Relaxed structures from a DFT study of these cases:
- an O vacancy with added H near the interface of amorphous HfO2 on amorphous In3GaZn2O8
- an O vacancy near the interface of amorphous HfO2 on amorphous In3GaZn2O8

They can include metastable forms and reference structures, such as a clean host or a free molecule. Learned potentials proposed many of the starting structures, and made any amorphous part.

A periodic cell (Ga10HHf40In30O159Zn20, charge +3), relaxed in r2SCAN:
260
Lattice="11 0 0 0 11 0 0 0 26.6804" pbc="T T T"
O 4.374 5.723 0.348
In 1.738 9.251 0.299
O 5.097 10.974 0.513
Ga 0.839 4.076 0.747
O 3.487 8.245 0.74
O 10.512 5.382 0.909
In 9.626 1.824 0.953
Zn 5.075 1.849 1.07
O 0.419 7.769 1.135
O 6.998 5.279 1.43
Zn 6.913 7.375 1.444
O 7.44 9.645 1.493
O 8.863 7.33 1.59
In 9.635 9.379 1.808
O 0.572 2.608 1.906
O 0.717 10.189 1.939
In 1.861 0.944 2.042
O 1.943 5.027 2.006
In 4.863 9.487 1.977
In 3.665 6.481 2.123
Zn 7.234 0.39 2.308
In 8.882 5.252 2.325
O 3.564 2.151 2.391
Ga 0.744 6.444 2.416
O 9.251 0.396 2.479
O 6.397 2.238 2.522
Zn 5.92 4.096 2.465
O 9.13 3.187 2.742
O 5.393 7.589 2.775
O 3.141 10.396 2.961
Zn 3.02 3.769 3.304
O 2.13 7.305 3.325
O 4.59 4.994 3.488
O 5.799 10.675 3.556
O 10.523 5.875 3.669
Zn 4.296 0.879 3.778
In 1.58 9.218 3.759
Zn 7.761 2.406 3.936
In 10.973 3.412 3.945
O 10.296 9.067 3.907
O 0.702 1.288 4.223
O 7.899 5.618 4.219
In 9.981 0.114 4.508
In 5.78 6.559 4.654
In 9.255 7.357 4.667
O 1.85 3.835 4.837
O 8.031 0.658 4.92
O 7.294 8.059 4.922
In 6.653 9.913 5.325
O 3.526 1.377 5.423
O 7.053 3.073 5.631
O 9.788 3.656 5.628
Ga 8.081 4.635 5.821
O 3.877 6.877 5.751
O 1.894 9.175 5.828
In 1.563 1.377 6.169
In 2.607 5.248 6.175
O 6.305 5.454 6.332
O 4.762 9.698 6.384
O 10.745 0.082 6.504
O 9.901 7.967 6.547
Ga 3.412 8.424 6.604
Ga 4.252 0.428 6.821
Zn 5.475 3.564 6.778
In 7.634 1.422 6.898
Zn 0.323 9.2 6.952
O 7.492 10.356 7.196
O 5.574 1.558 7.38
O 3.783 4.143 7.441
O 8.792 5.339 7.425
O 1.004 5.561 7.42
In 10.553 4.018 7.629
O 2.73 0.422 7.837
O 0.843 2.333 7.922
Ga 9.117 7.091 7.909
O 9.079 2.308 8.042
Zn 6.451 6.032 8.12
O 2.97 8.097 8.43
In 10.338 0.584 8.523
O 6.342 4.043 8.741
O 7.521 7.579 8.739
Zn 1.377 6.678 8.95
O 0.538 9.748 8.876
In 7.018 9.686 9.064
Zn 2.137 2.064 9.332
O 10.373 7.014 9.266
Zn 5.402 1.33 9.359
In 4.343 4.466 9.444
In 2.658 9.983 9.411
O 4.928 10.405 9.601
O 7.267 1.175 9.703
In 8.022 3.298 9.658
O 5.305 6.415 9.721
O 9.068 10.008 9.702
O 10.006 4.244 9.788
O 4.004 2.481 9.901
O 2.671 5.602 10.155
Ga 10.513 8.769 10.232
O 10.385 1.222 10.485
In 3.685 7.385 10.584
O 2.302 0.54 10.721
O 1.294 7.838 10.739
Ga 9.734 5.899 10.759
In 6.932 7.096 11.018
O 7.907 5.262 11.084
In 8.51 0.496 11.214
O 1.626 3 11.183
O 6.628 9.148 11.162
O 9.116 7.635 11.304
In 10.579 3.045 11.566
O 3.475 9.171 11.576
Ga 5.102 10.157 11.559
Zn 0.716 0.372 11.745
O 8.467 2.663 11.764
In 3.571 1.951 11.917
In 2.034 4.836 12.027
O 10.811 9.67 12.021
O 5.458 0.927 12.244
O 4.012 4.053 12.21
O 10.778 5.215 12.197
O 5.14 6.831 12.434
Zn 7.634 4.092 12.606
In 1.372 8.363 12.753
O 10.807 1.499 13.12
In 9.101 8.725 13.073
O 8.181 10.699 13.093
Ga 4.871 5.221 13.283
O 2.176 6.443 13.448
O 2.652 0.986 13.559
O 5.178 9.901 13.653
O 6.413 4.393 13.903
O 7.556 7.631 13.866
O 10.668 7.598 13.919
Zn 5.706 8.063 13.881
O 1.142 3.865 13.973
Hf 6.318 0.478 14.224
Hf 0.159 5.69 14.281
Zn 3.381 10.343 14.345
Zn 9.687 0.523 14.414
Hf 1.228 1.959 14.591
O 2.221 8.782 14.671
O 4.192 5.323 15.033
O 5.168 1.983 15.1
O 9.391 5.224 15.134
O 8.042 0.595 15.38
Zn 7.92 6.633 15.406
Hf 3.044 7.018 15.415
O 0.405 10.973 15.364
O 4.836 7.993 15.646
O 10.364 2.333 15.709
Hf 5.667 3.947 15.832
O 1.286 6.048 15.976
O 2.377 2.341 16.218
O 5.822 10.789 16.157
O 3.06 10.72 16.28
H 10.448 1.694 16.434
O 7.367 2.877 16.444
O 6.762 5.495 16.484
Hf 9.132 3.843 16.599
Hf 1.304 9.778 16.671
Hf 4.274 1.203 16.866
O 7.637 7.955 16.968
Hf 5.781 8.955 17.169
Hf 7.725 0.933 17.32
O 2.518 7.875 17.333
O 4.486 3.455 17.369
O 10.752 8.229 17.359
O 0.117 4.197 17.556
O 9.454 10.749 17.665
Hf 2.023 3.346 17.894
Hf 0.852 6.574 17.928
O 9.217 2.185 18.179
O 8.723 4.898 18.164
O 5.889 1.304 18.297
Hf 9.008 8.829 18.322
Hf 7.015 6.11 18.413
O 1.237 10.711 18.448
O 5.326 7.434 18.458
O 4.49 9.931 18.502
O 7.198 10.052 18.477
O 3.311 1.858 18.671
O 2.234 5.175 18.799
O 0.845 2.193 19.083
Hf 10.456 0.59 19.265
O 5.998 4.79 19.329
Hf 5.194 3.006 19.481
Hf 10.125 3.749 19.47
O 8.34 7.262 19.511
Hf 3.652 8.197 19.46
O 10.722 5.9 19.575
O 1.518 7.698 19.724
O 10.037 9.496 19.956
Hf 5.893 10.739 20.039
Hf 2.478 0.696 20.129
O 6.807 2.415 20.485
O 4.493 1.055 20.729
O 9.81 1.994 20.686
O 8.69 4.534 20.671
O 3.64 6.608 20.726
O 2.685 9.728 20.734
Hf 1.564 5.761 20.765
O 5.061 9.072 20.907
O 0.6 0.203 21.013
O 0.495 3.999 21.072
O 4.264 3.711 21.157
Hf 9.297 6.366 21.182
Hf 0.681 9.089 21.232
O 7.346 10.643 21.354
O 2.269 1.935 21.739
O 0.13 6.993 21.902
Hf 7.516 3.462 21.973
Hf 0.274 2.131 22.145
O 8.031 7.623 22.109
Hf 4.434 5.503 22.287
O 6.441 5.187 22.383
O 2.281 5.637 22.619
Hf 3.905 9.135 22.641
Hf 4.144 2.156 22.681
Hf 8.197 9.539 22.687
O 1.966 8.577 22.832
O 10.22 9.407 22.789
O 4.191 0.037 23.12
O 8.893 5.369 23.058
O 6.206 2.351 23.22
O 8.94 2.606 23.247
O 4.829 7.377 23.288
O 0.592 0.675 23.737
O 4.06 4.044 23.653
O 0.462 3.258 23.831
Hf 7.278 6.585 23.825
Hf 1.368 6.892 23.901
O 8.626 10.927 24.249
O 7.277 8.647 24.283
O 3.216 1.831 24.57
Hf 9.743 4.21 24.552
Hf 7.529 1.699 24.675
Hf 10.505 10.244 24.721
O 6.138 0.191 24.917
O 10.944 5.908 24.922
O 3.764 9.191 24.863
O 5.765 5.786 24.997
O 2.817 6.312 25.1
Hf 4.132 0.116 25.28
Hf 1.187 1.883 25.297
O 0.598 8.506 25.258
O 8.043 3.514 25.452
O 8.425 6.243 25.488
Hf 3.872 4.301 25.628
Hf 4.512 7.376 25.624
Hf 7.278 9.898 26.105
O 10.857 0.546 26.221
O 10.598 3.11 26.194
O 9.29 9.144 26.223
O 5.309 3.12 26.343
O 2.174 3.503 26.293
Zn 6.765 4.666 26.309
Hf 10.034 7.111 26.375
O 2.397 0.302 26.523
O 7.935 0.965 26.632
O 6.06 8.278 26.582

A periodic cell (Ga10HHf40In30O159Zn20, charge +3), relaxed in r2SCAN:
260
Lattice="11 0 0 0 11 0 0 0 26.6804" pbc="T T T"
In 1.738 9.249 0.303
O 4.377 5.724 0.35
O 5.102 10.973 0.515
O 3.486 8.244 0.741
Ga 0.838 4.073 0.751
O 10.512 5.38 0.911
In 9.628 1.82 0.954
Zn 5.073 1.846 1.073
O 0.421 7.765 1.138
O 6.998 5.277 1.431
Zn 6.912 7.372 1.449
O 7.441 9.641 1.498
O 8.863 7.325 1.593
In 9.633 9.375 1.81
O 0.574 2.604 1.912
O 0.714 10.184 1.943
In 1.862 0.939 2.035
O 1.943 5.024 2.007
In 4.86 9.482 1.974
In 3.663 6.479 2.123
Zn 7.233 0.386 2.309
In 8.881 5.244 2.323
O 3.563 2.146 2.395
Ga 0.742 6.438 2.42
O 9.252 0.392 2.48
O 6.397 2.233 2.521
Zn 5.92 4.09 2.461
O 9.13 3.18 2.742
O 5.39 7.585 2.781
O 3.136 10.391 2.961
Zn 3.016 3.766 3.304
O 2.129 7.301 3.327
O 4.589 4.987 3.484
O 5.79 10.669 3.554
O 10.52 5.865 3.671
Zn 4.288 0.872 3.783
In 1.577 9.213 3.76
Zn 7.762 2.395 3.931
In 10.97 3.401 3.95
O 10.291 9.054 3.911
O 0.693 1.278 4.233
O 7.894 5.599 4.221
In 9.975 0.1 4.509
In 5.77 6.539 4.655
In 9.249 7.341 4.666
O 1.845 3.831 4.835
O 8.021 0.636 4.906
O 7.285 8.035 4.929
In 6.638 9.889 5.314
O 3.519 1.363 5.43
O 7.041 3.048 5.626
O 9.777 3.637 5.63
Ga 8.069 4.611 5.819
O 3.868 6.853 5.761
O 1.885 9.158 5.831
In 1.551 1.35 6.177
In 2.594 5.228 6.188
O 6.291 5.421 6.327
O 4.752 9.678 6.384
O 10.732 0.052 6.508
O 9.893 7.93 6.553
Ga 3.401 8.404 6.606
Ga 4.243 0.408 6.826
Zn 5.46 3.531 6.773
In 7.618 1.39 6.877
Zn 0.31 9.17 6.951
O 7.484 10.327 7.184
O 5.566 1.53 7.393
O 3.77 4.111 7.444
O 8.77 5.306 7.435
O 0.986 5.533 7.432
In 10.535 3.988 7.635
O 2.715 0.404 7.835
O 0.822 2.307 7.924
Ga 9.093 7.063 7.911
O 9.065 2.263 8.029
Zn 6.439 5.989 8.115
O 2.955 8.079 8.432
In 10.317 0.539 8.531
O 6.331 3.997 8.742
O 7.492 7.557 8.729
O 0.521 9.706 8.878
Zn 1.345 6.648 8.96
In 6.991 9.678 9.054
Zn 2.116 2.047 9.335
O 10.333 6.969 9.283
Zn 5.39 1.308 9.378
In 4.333 4.428 9.447
In 2.635 9.972 9.407
In 8.011 3.223 9.637
O 4.898 10.383 9.597
O 7.257 1.104 9.716
O 5.284 6.379 9.709
O 9.049 9.95 9.698
O 9.974 4.187 9.805
O 3.988 2.451 9.923
O 2.668 5.575 10.147
Ga 10.495 8.726 10.242
O 10.343 1.176 10.493
In 3.666 7.376 10.551
O 2.261 0.519 10.719
O 1.262 7.777 10.741
Ga 9.699 5.852 10.77
In 6.914 7.078 10.97
O 7.864 5.225 11.053
O 6.59 9.121 11.146
In 8.497 0.404 11.241
O 1.605 2.987 11.15
O 9.072 7.589 11.327
In 10.56 2.989 11.581
O 3.427 9.158 11.554
Ga 5.069 10.135 11.559
Zn 0.697 0.329 11.775
O 8.418 2.581 11.78
In 3.518 1.923 11.938
In 1.996 4.817 11.995
O 10.782 9.621 12.013
O 5.424 0.911 12.242
O 4.036 4.037 12.211
O 10.739 5.171 12.21
O 5.108 6.88 12.421
Zn 7.571 4.005 12.514
In 1.387 8.352 12.745
O 10.819 1.465 13.107
In 9.074 8.67 13.103
O 8.098 10.605 13.107
Ga 4.661 5.329 13.271
O 2.248 6.443 13.424
O 2.607 0.992 13.58
O 5.149 9.879 13.637
O 6.516 4.783 13.83
O 1.242 3.906 13.922
H 6.934 5.684 13.901
O 7.547 7.43 13.893
O 10.688 7.572 13.906
Zn 5.741 8.075 13.902
Hf 6.317 0.45 14.207
Hf 0.177 5.668 14.29
Zn 3.352 10.372 14.349
Zn 9.725 0.689 14.595
Hf 1.17 2.027 14.657
O 2.219 8.785 14.682
O 5.234 2.059 15.057
O 4.199 5.321 15.051
O 9.425 5.297 15.192
O 8.02 0.571 15.393
Hf 3.051 7.06 15.447
O 0.426 10.983 15.394
O 10.354 2.47 15.503
Zn 8.094 6.713 15.591
O 4.851 8.002 15.659
Hf 5.678 3.99 15.893
O 1.3 6.06 15.979
O 5.772 10.797 16.124
O 2.433 2.401 16.214
O 3.064 10.747 16.296
O 7.405 2.925 16.4
Hf 9.259 3.752 16.541
O 6.703 5.583 16.482
Hf 1.304 9.811 16.686
Hf 4.285 1.238 16.833
O 7.673 8.018 16.978
Hf 5.787 8.974 17.19
Hf 7.752 0.971 17.327
O 2.535 7.879 17.347
O 4.545 3.494 17.392
O 10.759 8.244 17.373
O 0.15 4.2 17.566
O 9.456 10.765 17.685
Hf 2.026 3.36 17.912
Hf 0.859 6.589 17.935
O 8.743 4.912 18.108
O 9.222 2.206 18.192
O 5.903 1.328 18.271
Hf 7.062 6.081 18.43
Hf 9.026 8.86 18.355
O 5.351 7.45 18.469
O 4.501 9.94 18.518
O 7.199 10.081 18.478
O 1.251 10.733 18.468
O 3.335 1.871 18.655
O 2.248 5.186 18.809
O 0.868 2.214 19.11
Hf 10.472 0.628 19.252
O 6.023 4.788 19.355
Hf 5.214 3.003 19.497
Hf 10.104 3.78 19.46
O 8.35 7.282 19.525
Hf 3.676 8.202 19.471
O 10.727 5.92 19.573
O 1.532 7.711 19.73
O 10.053 9.52 19.976
Hf 5.905 10.751 20.046
Hf 2.489 0.711 20.123
O 6.825 2.399 20.489
O 8.666 4.566 20.649
O 4.504 1.071 20.726
O 9.811 2.022 20.686
O 3.652 6.616 20.738
O 2.697 9.745 20.743
Hf 1.569 5.776 20.77
O 5.075 9.084 20.918
O 0.61 0.228 21.015
O 0.48 4.027 21.078
O 4.281 3.718 21.166
Hf 9.308 6.381 21.189
Hf 0.695 9.112 21.236
O 7.355 10.644 21.361
O 2.281 1.956 21.736
O 0.141 7.007 21.907
Hf 7.53 3.466 21.973
Hf 0.283 2.151 22.135
O 8.04 7.628 22.121
Hf 4.443 5.509 22.295
O 6.449 5.187 22.395
O 2.288 5.642 22.624
Hf 3.914 9.144 22.647
Hf 4.149 2.165 22.687
Hf 8.205 9.544 22.696
O 1.976 8.587 22.839
O 10.228 9.414 22.795
O 4.197 0.048 23.123
O 8.901 5.365 23.053
O 6.214 2.359 23.219
O 8.943 2.612 23.251
O 4.838 7.383 23.295
O 0.594 0.683 23.737
O 4.063 4.049 23.66
O 0.466 3.265 23.834
Hf 7.284 6.586 23.828
Hf 1.373 6.9 23.902
O 7.282 8.649 24.291
O 8.632 10.931 24.255
O 3.219 1.837 24.575
Hf 9.746 4.215 24.558
Hf 7.533 1.702 24.676
Hf 10.512 10.25 24.724
O 6.142 0.195 24.919
O 10.95 5.914 24.924
O 3.773 9.197 24.866
O 5.771 5.789 25.002
O 2.821 6.316 25.103
Hf 4.137 0.121 25.284
Hf 1.188 1.888 25.294
O 0.603 8.51 25.262
O 8.047 3.514 25.458
O 8.433 6.236 25.487
Hf 3.871 4.304 25.634
Hf 4.516 7.379 25.624
Hf 7.28 9.9 26.109
O 10.864 0.55 26.225
O 10.6 3.11 26.197
O 9.293 9.144 26.227
O 5.308 3.121 26.348
O 2.175 3.505 26.298
Zn 6.765 4.663 26.311
Hf 10.038 7.112 26.377
O 2.402 0.301 26.528
O 7.937 0.964 26.635
O 6.061 8.28 26.59

A periodic cell (Ga10HHf40In30O159Zn20, charge +3), relaxed in r2SCAN:
260
Lattice="11 0 0 0 11 0 0 0 26.6804" pbc="T T T"
O 4.372 5.718 0.35
In 1.737 9.248 0.299
O 5.097 10.973 0.514
Ga 0.839 4.073 0.748
O 3.486 8.242 0.741
O 10.514 5.381 0.912
In 9.627 1.821 0.953
Zn 5.074 1.849 1.068
O 0.417 7.768 1.136
O 6.996 5.277 1.432
Zn 6.913 7.374 1.445
O 7.441 9.641 1.491
O 8.863 7.327 1.59
In 9.634 9.377 1.809
O 0.57 2.606 1.907
O 0.717 10.187 1.941
In 1.863 0.943 2.035
O 1.941 5.02 2.014
In 4.862 9.484 1.976
In 3.664 6.478 2.125
Zn 7.233 0.391 2.297
In 8.88 5.249 2.325
O 3.562 2.153 2.387
Ga 0.742 6.441 2.416
O 9.249 0.394 2.482
O 6.392 2.235 2.527
Zn 5.918 4.094 2.467
O 9.126 3.185 2.745
O 5.392 7.586 2.778
O 3.142 10.397 2.962
Zn 3.018 3.766 3.313
O 2.13 7.303 3.324
O 4.588 4.991 3.493
O 5.804 10.673 3.553
O 10.523 5.87 3.671
Zn 4.304 0.882 3.769
In 1.581 9.218 3.757
Zn 7.759 2.398 3.94
In 10.97 3.414 3.945
O 10.295 9.065 3.911
O 0.698 1.29 4.223
O 7.898 5.615 4.222
In 9.982 0.113 4.511
In 5.781 6.556 4.657
In 9.256 7.354 4.669
O 8.034 0.657 4.93
O 1.849 3.822 4.852
O 7.294 8.056 4.928
In 6.657 9.913 5.323
O 3.536 1.389 5.412
O 7.054 3.066 5.638
O 9.788 3.657 5.631
Ga 8.079 4.63 5.823
O 3.878 6.87 5.759
O 1.892 9.165 5.827
In 1.568 1.403 6.159
In 2.61 5.24 6.188
O 6.304 5.449 6.335
O 4.761 9.7 6.377
O 10.753 0.082 6.507
O 9.899 7.961 6.552
Ga 3.414 8.424 6.598
Ga 4.255 0.433 6.809
Zn 5.473 3.557 6.777
In 7.634 1.419 6.912
Zn 0.321 9.196 6.95
O 7.491 10.351 7.2
O 5.572 1.554 7.389
O 8.785 5.333 7.434
O 0.995 5.57 7.414
O 3.785 4.134 7.453
In 10.551 4.022 7.631
O 2.727 0.434 7.818
O 0.844 2.343 7.92
Ga 9.109 7.089 7.914
O 9.086 2.308 8.052
Zn 6.461 6.025 8.123
O 2.973 8.108 8.431
In 10.349 0.575 8.523
O 6.353 4.034 8.742
O 7.518 7.579 8.75
Zn 1.353 6.685 8.943
O 0.539 9.728 8.881
In 7.013 9.683 9.066
Zn 2.146 2.086 9.322
O 10.346 7.001 9.282
Zn 5.392 1.322 9.372
In 2.654 10.009 9.39
In 4.365 4.449 9.46
O 4.913 10.394 9.601
O 7.261 1.164 9.693
In 8.028 3.296 9.663
O 5.331 6.4 9.732
O 9.066 9.988 9.711
O 10.02 4.249 9.809
O 4.003 2.474 9.918
O 2.689 5.619 10.102
Ga 10.509 8.753 10.249
O 10.385 1.199 10.484
In 3.707 7.401 10.519
O 2.288 0.559 10.701
Ga 9.735 5.892 10.794
O 1.246 7.773 10.755
In 6.947 7.103 11.04
O 7.915 5.26 11.104
In 8.502 0.488 11.203
O 1.63 3.044 11.166
O 6.615 9.154 11.163
O 9.131 7.627 11.359
In 10.588 3.016 11.546
O 3.434 9.16 11.544
Ga 5.075 10.155 11.562
Zn 0.736 0.371 11.771
O 8.468 2.655 11.758
In 3.519 1.963 11.947
In 2.037 4.897 11.961
O 10.824 9.671 12.026
O 4.008 4.075 12.175
O 5.412 0.927 12.251
O 10.782 5.161 12.266
O 5.153 6.835 12.438
Zn 7.633 4.069 12.615
In 1.418 8.396 12.732
O 10.873 1.537 13.106
In 9.11 8.791 13.104
O 8.174 10.761 13.104
Ga 4.868 5.22 13.274
O 2.162 6.461 13.431
O 2.589 0.938 13.548
O 5.146 9.871 13.612
O 6.412 4.412 13.902
O 10.681 7.644 13.943
O 7.58 7.683 13.903
Zn 5.72 8.055 13.889
O 1.421 3.893 14.055
Hf 6.274 0.453 14.229
Hf 0.117 5.776 14.278
Zn 3.385 10.344 14.359
Zn 9.579 0.769 14.457
H 2.22 4.113 14.567
O 2.23 8.783 14.671
Hf 1.135 1.716 14.777
O 4.117 5.258 15.002
O 5.17 1.981 15.092
O 9.389 5.293 15.16
O 7.963 0.519 15.434
Zn 7.913 6.637 15.433
Hf 3.045 7.023 15.406
O 0.333 10.904 15.379
O 10.322 2.447 15.458
O 4.839 7.953 15.645
Hf 5.7 3.946 15.838
O 1.282 6.039 15.96
O 5.681 10.727 16.104
O 2.386 2.447 16.195
O 2.949 10.813 16.259
O 7.413 2.897 16.41
Hf 9.263 3.751 16.517
O 6.658 5.56 16.477
Hf 1.281 9.736 16.709
Hf 4.278 1.206 16.855
O 7.647 7.951 16.984
Hf 5.788 8.931 17.175
O 2.493 7.889 17.308
Hf 7.763 0.968 17.354
O 4.524 3.435 17.375
O 10.742 8.217 17.369
O 0.146 4.189 17.557
O 9.449 10.743 17.699
Hf 2.036 3.349 17.922
Hf 0.841 6.557 17.927
O 8.729 4.885 18.097
O 9.236 2.192 18.186
O 5.904 1.296 18.276
Hf 8.999 8.829 18.338
Hf 7.059 6.066 18.405
O 5.32 7.429 18.462
O 4.476 9.927 18.492
O 7.184 10.052 18.462
O 1.236 10.687 18.465
O 3.315 1.84 18.658
O 2.243 5.185 18.797
O 0.862 2.185 19.099
Hf 10.466 0.604 19.257
O 6.005 4.78 19.337
Hf 5.207 2.998 19.477
Hf 10.096 3.761 19.452
O 8.337 7.262 19.523
Hf 3.665 8.191 19.464
O 10.715 5.902 19.566
O 1.522 7.694 19.713
O 10.04 9.487 19.971
Hf 5.89 10.729 20.03
Hf 2.48 0.692 20.13
O 6.821 2.4 20.475
O 8.665 4.551 20.647
O 4.497 1.052 20.723
O 9.804 2.005 20.684
O 3.636 6.604 20.735
O 2.685 9.727 20.742
Hf 1.56 5.766 20.767
O 5.058 9.065 20.903
O 0.599 0.208 21.016
O 0.483 4.008 21.062
O 4.272 3.704 21.154
Hf 9.296 6.371 21.182
Hf 0.68 9.092 21.228
O 7.343 10.629 21.344
O 2.273 1.938 21.736
O 0.133 6.994 21.897
Hf 7.52 3.457 21.966
Hf 0.275 2.14 22.132
O 8.032 7.622 22.116
Hf 4.436 5.497 22.284
O 6.441 5.18 22.387
O 2.278 5.629 22.621
Hf 3.903 9.131 22.642
Hf 4.146 2.153 22.678
Hf 8.197 9.539 22.687
O 1.966 8.573 22.837
O 10.22 9.405 22.793
O 4.191 0.034 23.119
O 8.893 5.361 23.051
O 6.209 2.348 23.212
O 8.937 2.606 23.246
O 4.831 7.373 23.288
O 0.589 0.677 23.734
O 4.06 4.039 23.652
O 0.46 3.259 23.827
Hf 7.276 6.581 23.824
Hf 1.369 6.889 23.9
O 8.625 10.927 24.25
O 7.275 8.646 24.284
O 3.216 1.828 24.569
Hf 9.741 4.21 24.551
Hf 7.528 1.699 24.674
Hf 10.507 10.244 24.719
O 6.137 0.192 24.918
O 10.943 5.908 24.922
O 3.765 9.188 24.863
O 5.765 5.783 25.001
O 2.818 6.309 25.1
Hf 4.132 0.114 25.279
Hf 1.185 1.883 25.291
O 0.598 8.504 25.26
O 8.043 3.512 25.453
O 8.426 6.239 25.485
Hf 3.872 4.299 25.627
Hf 4.512 7.373 25.624
Hf 7.278 9.896 26.103
O 10.858 0.547 26.22
O 10.598 3.11 26.193
O 9.29 9.142 26.222
O 5.31 3.116 26.339
O 2.174 3.502 26.292
Zn 6.765 4.663 26.311
Hf 10.034 7.11 26.374
O 2.398 0.299 26.523
O 7.934 0.964 26.634
O 6.059 8.276 26.584
